Relaxed point defects in Hf3Al3C (Fd-3m)

Each is one defect in a periodic cell, named by the atoms that it adds and removes. Nearby atoms may have rearranged, and its site needn't be the most stable one. Unless it was free, the lattice is the bulk crystal's, which may come from another functional.

One Hf vacancy (Al24C8Hf23), relaxed in r2SCAN:
55
Lattice="6.1207 0 6.1207 0 -6.1207 -6.1207 18.3622 18.3622 12.2414" pbc="T T T"
Al 2.499 -3.548 -3.57
Hf 4.581 -3.818 -1.588
Hf 2.357 -1.515 -1.544
Hf 7.7 1.464 -0.799
C 3.064 -3.037 -0.022
C 6.088 0.132 0.062
Al 6.589 -3.5 0.441
Al 2.499 0.51 0.488
Hf 4.581 -1.471 0.758
Hf 7.649 -0.74 1.509
Hf 9.906 1.534 1.528
Al 5.56 1.484 1.577
Hf 7.7 3.861 1.598
C 6.088 2.999 2.929
C 9.227 0.002 3.059
Al 12.229 3.071 3.193
Al 5.608 -0.473 3.535
Al 9.658 3.573 3.548
Al 11.729 5.648 3.534
Hf 7.649 1.552 3.801
Hf 13.743 7.663 3.777
Hf 10.698 0.763 4.625
Hf 6.832 4.613 4.568
Al 9.658 5.634 5.609
Al 9.173 3.097 6.085
C 15.211 3.072 6.11
Al 12.229 5.988 6.111
Al 15.258 9.187 6.115
Al 14.779 6.615 6.595
Al 12.654 8.654 6.648
Hf 17.614 7.667 7.635
Hf 13.743 11.525 7.64
Hf 10.698 4.557 8.419
Hf 16.807 10.717 8.443
Al 12.701 6.618 8.685
Al 14.779 8.708 8.687
Al 18.791 12.732 8.691
Al 15.278 6.134 9.168
C 18.338 9.19 9.178
Al 21.324 12.22 9.203
C 15.27 12.251 9.173
Hf 16.782 8.451 10.704
Hf 14.562 10.722 10.701
Hf 19.058 10.708 10.716
Hf 16.807 12.98 10.707
Hf 19.877 13.784 11.489
Al 17.85 15.795 11.749
Al 21.88 11.763 11.754
C 18.338 12.246 12.233
Al 24.438 12.264 12.225
Hf 16.782 10.719 12.972
Hf 22.128 13.793 13.751
Hf 19.877 16.055 13.761
Al 24.438 15.32 15.28
Al 21.88 15.791 15.781
